Relaxed structures: P63/mmc Al5C3N(0001) on C2/c CaGa4O7(20-1)

7 cells of Al5C3N(0001) on 1 of CaGa4O7(20-1), with [5-4-10] along [112]; the film is strained by +3.7% and −2.1% in the plane and −0.3% along its normal. The learned potential PET-MAD placed the film on the substrate, for up to three pairs of terminations. DFT then relaxed up to 6 Å on each side of the interface, with the rest of the substrate held and the rest of the film rigid, and the same atoms of each slab alone.

The interface (70 Al, 42 C, 8 Ca, 32 Ga, 14 N and 56 O atoms), relaxed in r2SCAN+rVV10:
222
Lattice="8.7373 0 0 3.9803 7.7781 0 0 0 53.76" pbc="T T F"
O 6.101 6.175 7.165
Ga 5.01 7.259 8.095
Ga 7.327 5.466 8.189
O 1.759 1.065 8.492
O 3.518 6.624 8.748
O 8.73 6.382 8.851
Ca 4.213 1.067 9.005
O 7.612 4.022 9.217
O 4.654 3.27 9.514
O 6.398 1.181 9.58
Ga 11.44 7.605 10.033
Ga 6.324 2.954 10.083
Ga 9.122 5.041 10.141
Ga 1.407 1.774 10.183
O 10.174 3.579 10.386
O 3.013 1.187 10.883
O 8.843 0.708 11.031
Ca 3.535 4.3 11.105
O 10.704 6.246 11.083
O 8.194 5.685 11.643
O 6.593 3.268 11.88
O 5.104 5.804 12.046
Ga 6.691 4.994 12.487
Ga 9.568 6.567 12.533
Ga 4.606 7.477 12.516
Ga 3.527 1.27 12.605
O 5.104 0.454 13.001
O 3.704 3.01 13.15
O 2.007 0.548 13.434
Ca 6.734 1.923 13.699
O 11.938 7.701 13.699
O 10.111 5.505 13.963
O 7.184 5.096 14.247
O 8.788 2.699 14.44
Ga 1.27 1.45 14.897
Ga 3.963 3.342 14.927
Ga 8.817 4.474 14.856
Ga 11.509 6.366 14.886
O 3.992 5.117 15.343
O 5.595 2.72 15.536
O 2.668 2.311 15.82
O 0.842 0.115 16.084
Ca 6.045 5.893 16.084
O 10.772 7.268 16.349
O 9.075 4.848 16.633
O 7.672 7.367 16.826
Ga 9.265 6.585 17.242
Ga 8.195 0.341 17.272
Ga 3.135 1.245 17.283
Ga 6.046 2.779 17.312
O 7.639 1.997 17.729
O 6.236 4.516 17.922
O 4.538 2.096 18.205
O 1.751 1.471 18.47
Ca 9.265 3.471 18.47
O 3.905 7.053 18.735
O 9.715 6.644 19.018
O 2.582 4.247 19.212
Ga 11.348 6.022 19.628
Ga 1.322 0.136 19.657
Ga 3.802 2.998 19.668
Ga 6.494 4.89 19.698
O 6.523 6.665 20.114
O 8.127 4.268 20.308
O 5.199 3.859 20.591
O 3.373 1.663 20.856
Ca 8.576 7.441 20.856
O 9.279 1.075 21.036
O 11.534 6.388 21.397
O 6.162 1.247 21.489
Ga 7.718 0.382 21.807
Ga 1.949 1.892 21.971
Ga 5.613 2.867 22.082
Ga 8.58 4.35 22.103
O 10.161 3.528 22.464
O 8.883 6.036 22.799
O 7.027 3.731 23.056
O 4.306 2.991 23.35
O 2.388 0.783 23.398
Ca 2.969 4.959 23.392
O 8.111 0.542 23.558
O 5.05 5.902 23.621
Ga 4.925 7.623 24.126
Ga 3.775 1.56 24.392
Ga 6.394 4.992 24.361
Ga 9.264 6.464 24.596
O 5.221 0.521 24.698
Ca 6.968 1.907 24.878
O 8.721 3.176 25.446
O 10.729 5.702 25.413
O 7.689 5.885 25.409
O 6.001 3.951 25.825
O 0.828 0.285 25.867
O 2.966 2.255 25.852
Ga 1.162 2.095 26.25
Ga 7.854 4.317 26.645
Al 10.99 5.533 27.297
Al 5.404 4.355 27.579
Al 4.703 7.583 27.628
Al 3.29 2.219 27.68
Al 7.835 6.719 27.8
Al 6.348 1.025 28.004
C 3.547 4.108 28.037
C 9.112 5.12 28.047
C 11.547 7.316 28.047
C 6.011 6.186 28.074
C 4.457 0.725 28.154
C 1.307 1.763 28.179
C 6.867 2.93 28.167
Al 8.772 3.185 28.624
Al 3.611 4.078 29.935
Al 11.691 7.223 29.941
Al 1.463 1.562 30.041
Al 9.245 5.32 30.004
Al 6.028 6.167 29.977
Al 4.442 0.708 30.061
Al 6.665 2.948 30.094
C 8.655 3.322 30.899
C 5.448 4.407 31.05
C 11.038 5.536 31.023
C 7.881 6.631 31.03
C 4.72 7.687 31.026
C 6.241 1.114 31.058
C 3.101 2.161 31.053
Al 2.568 0.285 32.034
Al 8.086 1.46 31.975
Al 4.872 2.587 32.031
Al 10.464 3.675 31.978
Al 7.319 4.818 32.003
Al 4.144 5.885 32.014
Al 9.727 7.063 32.019
C 2.557 0.34 33.925
C 8.118 1.451 33.925
C 4.942 2.562 33.925
C 10.504 3.673 33.925
C 7.327 4.784 33.925
C 4.152 5.895 33.925
C 9.713 7.006 33.925
Al 6.222 1.099 34.211
Al 3.047 2.211 34.211
Al 8.608 3.322 34.211
Al 5.432 4.433 34.211
Al 10.993 5.544 34.211
Al 7.817 6.655 34.211
Al 4.642 7.766 34.211
Al 2.551 0.342 36.192
N 6.221 1.098 36.192
Al 8.112 1.453 36.192
N 3.045 2.209 36.192
Al 4.936 2.564 36.192
N 8.606 3.32 36.192
Al 10.498 3.675 36.192
N 5.43 4.431 36.192
Al 7.322 4.787 36.192
N 10.992 5.543 36.192
Al 4.146 5.898 36.192
N 7.816 6.654 36.192
Al 9.707 7.009 36.192
N 4.64 7.765 36.192
Al 6.222 1.1 38.173
Al 3.046 2.211 38.173
Al 8.607 3.323 38.173
Al 5.431 4.434 38.173
Al 10.992 5.545 38.173
Al 7.816 6.656 38.173
Al 4.64 7.767 38.173
C 2.556 0.34 38.46
C 8.117 1.452 38.46
C 4.941 2.563 38.46
C 10.503 3.674 38.46
C 7.327 4.785 38.46
C 4.151 5.896 38.46
C 9.712 7.007 38.46
Al 2.528 0.355 40.378
Al 8.089 1.466 40.378
Al 4.913 2.577 40.378
Al 10.474 3.688 40.378
Al 7.299 4.799 40.378
Al 4.122 5.91 40.378
Al 9.684 7.021 40.378
C 6.26 1.079 41.368
C 3.084 2.19 41.368
C 8.646 3.301 41.368
C 5.47 4.412 41.368
C 11.031 5.524 41.368
C 7.855 6.635 41.368
C 4.679 7.746 41.368
Al 4.439 0.685 42.358
Al 1.263 1.796 42.358
Al 6.825 2.907 42.358
Al 3.649 4.018 42.358
Al 9.21 5.129 42.358
Al 6.034 6.24 42.358
Al 11.595 7.351 42.358
C 4.426 0.692 44.268
C 1.25 1.803 44.268
C 6.811 2.914 44.268
C 3.635 4.025 44.268
C 9.197 5.136 44.268
C 6.021 6.247 44.268
C 11.582 7.359 44.268
Al 6.321 1.042 44.583
Al 3.145 2.154 44.583
Al 8.707 3.265 44.583
Al 5.531 4.376 44.583
Al 11.092 5.487 44.583
Al 7.916 6.598 44.583
Al 4.74 7.709 44.583
Al 4.437 0.689 46.462
Al 1.261 1.8 46.462
Al 6.822 2.911 46.462
Al 3.646 4.023 46.462
Al 9.208 5.134 46.462
Al 6.032 6.245 46.462
Al 11.593 7.356 46.462
N 6.322 1.047 46.602
N 3.146 2.158 46.602
N 8.707 3.269 46.602
N 5.532 4.38 46.602
N 11.093 5.491 46.602
N 7.917 6.602 46.602
N 4.741 7.714 46.602

The strained slab of P63/mmc Al5C3N(0001) alone (70 Al, 42 C and 14 N atoms), relaxed in r2SCAN+rVV10:
126
Lattice="8.7373 0 0 3.9803 7.7781 0 0 0 32" pbc="T T F"
Al 6.306 1.033 6.637
Al 3.13 2.144 6.637
Al 8.691 3.256 6.637
Al 5.515 4.367 6.637
Al 11.077 5.478 6.637
Al 7.901 6.589 6.637
Al 4.725 7.7 6.637
C 4.415 0.68 6.853
C 1.239 1.791 6.853
C 6.8 2.902 6.853
C 3.624 4.013 6.853
C 9.185 5.124 6.853
C 6.009 6.235 6.853
C 11.571 7.346 6.853
Al 4.441 0.666 8.79
Al 1.265 1.777 8.79
Al 6.827 2.888 8.79
Al 3.65 3.999 8.79
Al 9.212 5.11 8.79
Al 6.036 6.222 8.79
Al 11.597 7.333 8.79
C 6.263 1.061 9.791
C 3.087 2.172 9.791
C 8.648 3.283 9.791
C 5.472 4.394 9.791
C 11.034 5.505 9.791
C 7.858 6.616 9.791
C 4.682 7.727 9.791
Al 2.522 0.345 10.783
Al 8.084 1.456 10.783
Al 4.907 2.567 10.783
Al 10.469 3.678 10.783
Al 7.293 4.79 10.783
Al 4.117 5.901 10.783
Al 9.678 7.012 10.783
C 2.541 0.334 12.698
C 8.103 1.445 12.698
C 4.927 2.556 12.698
C 10.488 3.667 12.698
C 7.312 4.778 12.698
C 4.136 5.889 12.698
C 9.698 7 12.698
Al 6.207 1.093 12.985
Al 3.031 2.205 12.985
Al 8.593 3.316 12.985
Al 5.417 4.427 12.985
Al 10.978 5.538 12.985
Al 7.802 6.649 12.985
Al 4.626 7.76 12.985
Al 2.535 0.336 14.966
N 6.206 1.092 14.966
Al 8.097 1.447 14.966
N 3.03 2.203 14.966
Al 4.921 2.558 14.966
N 8.591 3.314 14.966
Al 10.482 3.669 14.966
N 5.415 4.426 14.966
Al 7.306 4.78 14.966
N 10.976 5.537 14.966
Al 4.13 5.892 14.966
N 7.801 6.648 14.966
Al 9.692 7.003 14.966
N 4.625 7.759 14.966
Al 6.206 1.094 16.947
Al 3.03 2.205 16.947
Al 8.591 3.317 16.947
Al 5.415 4.428 16.947
Al 10.977 5.539 16.947
Al 7.801 6.65 16.947
Al 4.625 7.761 16.947
C 2.541 0.334 17.234
C 8.102 1.446 17.234
C 4.926 2.557 17.234
C 10.487 3.668 17.234
C 7.311 4.779 17.234
C 4.135 5.89 17.234
C 9.697 7.001 17.234
Al 2.512 0.348 19.151
Al 8.074 1.46 19.151
Al 4.898 2.571 19.151
Al 10.459 3.682 19.151
Al 7.283 4.793 19.151
Al 4.107 5.904 19.151
Al 9.668 7.015 19.151
C 6.245 1.073 20.142
C 3.069 2.184 20.142
C 8.63 3.295 20.142
C 5.455 4.406 20.142
C 11.016 5.518 20.142
C 7.84 6.629 20.142
C 4.664 7.74 20.142
Al 4.424 0.679 21.132
Al 1.248 1.79 21.132
Al 6.809 2.901 21.132
Al 3.633 4.012 21.132
Al 9.195 5.123 21.132
Al 6.019 6.234 21.132
Al 11.58 7.346 21.132
C 4.41 0.686 23.042
C 1.235 1.797 23.042
C 6.796 2.908 23.042
C 3.62 4.019 23.042
C 9.181 5.13 23.042
C 6.005 6.242 23.042
C 11.567 7.353 23.042
Al 6.306 1.036 23.357
Al 3.13 2.148 23.357
Al 8.691 3.259 23.357
Al 5.516 4.37 23.357
Al 11.077 5.481 23.357
Al 7.901 6.592 23.357
Al 4.725 7.703 23.357
Al 4.422 0.683 25.236
Al 1.246 1.794 25.236
Al 6.807 2.905 25.236
Al 3.631 4.016 25.236
Al 9.192 5.128 25.236
Al 6.016 6.239 25.236
Al 11.578 7.35 25.236
N 6.307 1.041 25.376
N 3.131 2.152 25.376
N 8.692 3.263 25.376
N 5.516 4.374 25.376
N 11.078 5.485 25.376
N 7.902 6.596 25.376
N 4.726 7.708 25.376

The interface (70 Al, 42 C, 8 Ca, 32 Ga, 14 N and 56 O atoms), relaxed in r2SCAN+rVV10:
222
Lattice="8.7373 0 0 3.9803 7.7781 0 0 0 53.76" pbc="T T F"
O 6.101 6.175 7.002
Ga 5.01 7.259 7.932
Ga 7.327 5.466 8.026
O 1.759 1.065 8.33
O 3.518 6.624 8.585
O 8.73 6.382 8.688
Ca 4.213 1.067 8.842
O 7.612 4.022 9.055
O 6.398 1.181 9.418
O 4.654 3.27 9.351
Ga 6.324 2.954 9.921
Ga 11.44 7.605 9.87
Ga 1.407 1.774 10.02
Ga 9.122 5.041 9.978
O 10.174 3.579 10.223
O 3.013 1.187 10.721
O 8.843 0.708 10.869
Ca 3.535 4.3 10.942
O 10.704 6.246 10.92
O 8.194 5.685 11.48
O 6.593 3.268 11.717
O 5.104 5.804 11.883
Ga 6.691 4.994 12.324
Ga 3.527 1.27 12.442
Ga 9.568 6.567 12.37
Ga 4.606 7.477 12.354
O 5.104 0.454 12.838
O 3.704 3.01 12.987
O 2.007 0.548 13.271
Ca 6.734 1.923 13.536
O 11.938 7.701 13.536
O 10.111 5.505 13.801
O 7.184 5.096 14.084
O 8.788 2.699 14.277
Ga 1.27 1.45 14.734
Ga 8.817 4.474 14.694
Ga 11.509 6.366 14.723
Ga 3.963 3.342 14.764
O 3.992 5.117 15.18
O 5.595 2.72 15.373
O 2.668 2.311 15.657
O 0.842 0.115 15.922
Ca 6.045 5.893 15.922
O 10.772 7.268 16.186
O 9.075 4.848 16.47
O 7.672 7.367 16.663
Ga 8.195 0.341 17.109
Ga 3.135 1.245 17.12
Ga 6.046 2.779 17.149
Ga 9.265 6.585 17.079
O 7.639 1.997 17.566
O 6.236 4.516 17.759
O 4.538 2.096 18.043
O 1.751 1.471 18.307
Ca 9.265 3.471 18.307
O 3.905 7.053 18.572
O 9.715 6.644 18.855
O 2.582 4.247 19.049
Ga 1.322 0.136 19.495
Ga 3.802 2.998 19.506
Ga 6.494 4.89 19.535
Ga 11.348 6.022 19.465
O 6.523 6.665 19.951
O 8.127 4.268 20.145
O 5.199 3.859 20.428
O 3.373 1.663 20.693
Ca 8.576 7.441 20.693
O 0.616 1.026 20.969
O 11.583 6.411 21.226
O 6.236 1.212 21.344
Ga 7.786 0.382 21.768
Ga 2.015 1.886 21.896
Ga 5.703 2.839 21.928
Ga 8.583 4.289 21.916
O 10.21 3.56 22.266
O 8.723 6.055 22.413
O 7.139 3.574 22.941
Ca 3.16 4.969 22.998
O 4.303 2.987 23.111
O 2.429 0.875 23.431
O 8.225 0.351 23.537
O 5.295 5.739 23.529
Ga 5.084 7.444 24.026
Ga 9.228 6.564 24.077
Ga 3.972 1.635 24.279
O 5.415 0.553 24.351
Ga 6.522 4.717 24.38
O 10.608 5.537 24.786
O 7.978 5.61 25.141
Ca 7.209 1.698 25.162
O 9.17 2.844 25.395
O 5.998 3.589 25.684
Ga 9.442 4.6 25.866
O 5.041 7.656 25.856
O 3.361 1.898 25.962
Ga 1.572 1.637 26.088
Al 5.856 3.936 27.45
Al 5.031 7.194 27.684
N 9.537 4.702 27.783
Al 3.612 1.794 27.852
N 6.346 5.782 27.919
N 4.791 0.254 27.998
N 1.574 1.433 27.986
N 7.146 2.418 27.952
N 4.023 3.663 28.002
N 11.906 6.916 28.005
Al 2.734 5.069 28.21
Al 8.188 6.222 28.16
Al 6.652 0.57 28.253
Al 8.964 2.853 28.286
Al 6.277 5.758 29.916
Al 4.732 0.29 30.011
Al 1.637 1.327 29.975
Al 7.059 2.529 30.007
Al 4.068 3.581 29.959
Al 11.993 6.948 30.016
Al 9.533 4.727 30.2
C 6.66 0.609 30.323
C 3.491 1.747 30.321
C 9.03 2.839 30.296
C 2.697 5.055 30.298
C 8.225 6.163 30.267
C 5.878 3.956 30.442
C 5.114 7.279 30.36
Al 6.631 0.623 32.241
Al 3.456 1.762 32.231
Al 9.008 2.814 32.243
Al 2.708 5.064 32.241
Al 8.171 6.208 32.215
Al 5.846 3.968 32.297
Al 5.072 7.286 32.255
C 4.815 0.228 33.243
C 1.639 1.339 33.243
C 7.2 2.45 33.243
C 4.024 3.561 33.243
C 9.585 4.672 33.243
C 6.409 5.784 33.243
C 11.971 6.895 33.243
Al 8.547 0.951 34.234
Al 5.372 2.062 34.234
Al 2.196 3.173 34.234
Al 7.757 4.284 34.234
Al 4.581 5.395 34.234
Al 10.142 6.507 34.234
Al 6.966 7.618 34.234
C 8.52 0.965 36.151
C 5.344 2.076 36.151
C 2.168 3.188 36.151
C 7.73 4.299 36.151
C 4.554 5.41 36.151
C 10.115 6.521 36.151
C 6.939 7.632 36.151
Al 4.854 0.205 36.438
Al 1.677 1.317 36.438
Al 7.239 2.428 36.438
Al 4.063 3.539 36.438
Al 9.624 4.65 36.438
Al 6.448 5.761 36.438
Al 12.01 6.872 36.438
N 4.856 0.207 38.419
Al 8.527 0.963 38.418
N 1.68 1.319 38.419
Al 5.351 2.075 38.418
N 7.242 2.43 38.419
Al 2.175 3.186 38.418
N 4.066 3.541 38.419
Al 7.736 4.297 38.418
N 9.627 4.652 38.419
Al 4.56 5.408 38.418
N 6.451 5.763 38.419
Al 10.121 6.519 38.418
N 12.012 6.874 38.419
Al 6.946 7.63 38.418
Al 4.855 0.205 40.4
Al 1.679 1.316 40.4
Al 7.241 2.427 40.4
Al 4.065 3.538 40.4
Al 9.626 4.65 40.4
Al 6.45 5.761 40.4
Al 12.011 6.872 40.4
C 8.522 0.965 40.687
C 5.346 2.076 40.687
C 2.17 3.187 40.687
C 7.731 4.298 40.687
C 4.555 5.41 40.687
C 10.117 6.521 40.687
C 6.941 7.632 40.687
Al 8.541 0.954 42.601
Al 5.365 2.066 42.601
Al 2.189 3.177 42.601
Al 7.75 4.288 42.601
Al 4.574 5.399 42.601
Al 10.136 6.51 42.601
Al 6.96 7.621 42.601
C 4.802 0.236 43.585
C 1.626 1.347 43.585
C 7.187 2.458 43.585
C 4.011 3.569 43.585
C 9.573 4.681 43.585
C 6.397 5.792 43.585
C 11.958 6.903 43.585
Al 6.625 0.625 44.587
Al 3.449 1.736 44.587
Al 9.011 2.848 44.587
Al 5.835 3.959 44.587
Al 2.659 5.07 44.587
Al 8.22 6.181 44.587
Al 5.044 7.292 44.587
C 6.648 0.619 46.531
C 3.472 1.73 46.531
C 9.033 2.841 46.531
C 5.857 3.953 46.531
C 2.681 5.064 46.531
C 8.243 6.175 46.531
C 5.067 7.286 46.531
Al 4.755 0.266 46.761
Al 1.579 1.378 46.761
Al 7.14 2.489 46.761
Al 3.964 3.6 46.761
Al 9.525 4.711 46.761
Al 6.349 5.822 46.761
Al 11.911 6.933 46.761

The strained slab of P63/mmc Al5C3N(0001) alone (70 Al, 42 C and 14 N atoms), relaxed in r2SCAN+rVV10:
126
Lattice="8.7373 0 0 3.9803 7.7781 0 0 0 32" pbc="T T F"
N 4.755 0.269 6.627
N 1.579 1.381 6.627
N 7.139 2.491 6.627
N 3.963 3.603 6.627
N 9.525 4.713 6.627
N 6.349 5.825 6.627
N 11.911 6.936 6.627
Al 6.64 0.626 6.765
Al 3.464 1.738 6.765
Al 9.025 2.848 6.765
Al 5.849 3.96 6.765
Al 2.673 5.071 6.765
Al 8.235 6.182 6.765
Al 5.059 7.293 6.765
Al 4.756 0.27 8.64
Al 1.58 1.381 8.64
Al 7.141 2.492 8.64
Al 3.965 3.603 8.64
Al 9.527 4.714 8.64
Al 6.351 5.825 8.64
Al 11.912 6.936 8.64
C 6.652 0.621 8.948
C 3.476 1.732 8.948
C 9.038 2.843 8.948
C 5.862 3.954 8.948
C 2.686 5.065 8.948
C 8.247 6.176 8.948
C 5.071 7.288 8.948
Al 6.631 0.635 10.861
Al 3.455 1.746 10.861
Al 9.016 2.857 10.861
Al 5.84 3.968 10.861
Al 2.664 5.079 10.861
Al 8.226 6.191 10.861
Al 5.05 7.302 10.861
C 4.813 0.237 11.858
C 1.637 1.348 11.858
C 7.198 2.459 11.858
C 4.022 3.571 11.858
C 9.583 4.682 11.858
C 6.407 5.793 11.858
C 11.969 6.904 11.858
Al 8.546 0.96 12.848
Al 5.37 2.071 12.848
Al 2.194 3.182 12.848
Al 7.755 4.293 12.848
Al 4.579 5.405 12.848
Al 10.141 6.516 12.848
Al 6.965 7.627 12.848
C 8.518 0.975 14.766
C 5.342 2.086 14.766
C 2.166 3.197 14.766
C 7.728 4.308 14.766
C 4.552 5.419 14.766
C 10.113 6.53 14.766
C 6.937 7.642 14.766
Al 4.852 0.215 15.053
Al 1.676 1.326 15.053
Al 7.237 2.437 15.053
Al 4.061 3.548 15.053
Al 9.622 4.659 15.053
Al 6.447 5.771 15.053
Al 12.008 6.882 15.053
N 4.854 0.217 17.034
Al 8.525 0.973 17.033
N 1.678 1.328 17.034
Al 5.349 2.084 17.033
N 7.24 2.439 17.034
Al 2.173 3.195 17.033
N 4.064 3.55 17.034
Al 7.734 4.306 17.033
N 9.625 4.661 17.034
Al 4.558 5.417 17.033
N 6.449 5.772 17.034
Al 10.12 6.529 17.033
N 12.011 6.884 17.034
Al 6.944 7.64 17.033
Al 4.853 0.214 19.015
Al 1.677 1.325 19.015
Al 7.239 2.437 19.015
Al 4.063 3.548 19.015
Al 9.624 4.659 19.015
Al 6.448 5.77 19.015
Al 12.009 6.881 19.015
C 8.52 0.974 19.302
C 5.344 2.086 19.302
C 2.168 3.197 19.302
C 7.729 4.308 19.302
C 4.553 5.419 19.302
C 10.115 6.53 19.302
C 6.939 7.641 19.302
Al 8.539 0.964 21.216
Al 5.363 2.075 21.216
Al 2.187 3.186 21.216
Al 7.748 4.297 21.216
Al 4.572 5.408 21.216
Al 10.134 6.519 21.216
Al 6.958 7.631 21.216
C 4.8 0.245 22.2
C 1.624 1.356 22.2
C 7.185 2.467 22.2
C 4.009 3.579 22.2
C 9.571 4.69 22.2
C 6.395 5.801 22.2
C 11.956 6.912 22.2
Al 6.623 0.634 23.202
Al 3.447 1.746 23.202
Al 9.009 2.857 23.202
Al 5.833 3.968 23.202
Al 2.657 5.079 23.202
Al 8.218 6.19 23.202
Al 5.042 7.301 23.202
C 6.646 0.628 25.146
C 3.47 1.74 25.146
C 9.031 2.851 25.146
C 5.855 3.962 25.146
C 2.679 5.073 25.146
C 8.241 6.184 25.146
C 5.065 7.295 25.146
Al 4.753 0.276 25.375
Al 1.577 1.387 25.375
Al 7.138 2.498 25.375
Al 3.962 3.609 25.375
Al 9.524 4.72 25.375
Al 6.348 5.832 25.375
Al 11.909 6.943 25.375
